Relaxed structures from a DFT study of gaseous ReF2; name: rhenium difluoride

They can include metastable forms and fragments. An ion may have rearranged or come apart. Learned potentials proposed many of the starting structures.

The neutral form of ReF2 (2 F and 1 Re atoms, sextet), relaxed in ωB97X-D3(BJ):
3
pbc="F F F"
Re 0 0 0
F 1.801 -0.163 0.66
F -1.801 0.163 -0.66

The cation of ReF2 (2 F and 1 Re atoms, charge +1, quintet), relaxed in ωB97X-D3(BJ):
3
pbc="F F F"
Re -0.096 0.4 0.334
F 1.551 -0.324 0.411
F -1.455 -0.076 -0.746

The anion of ReF2 (2 F and 1 Re atoms, charge -1, quintet), relaxed in ωB97X-D3(BJ):
3
pbc="F F F"
Re 0.001 0 0.001
F -0.668 1.678 0.785
F 0.668 -1.678 -0.786
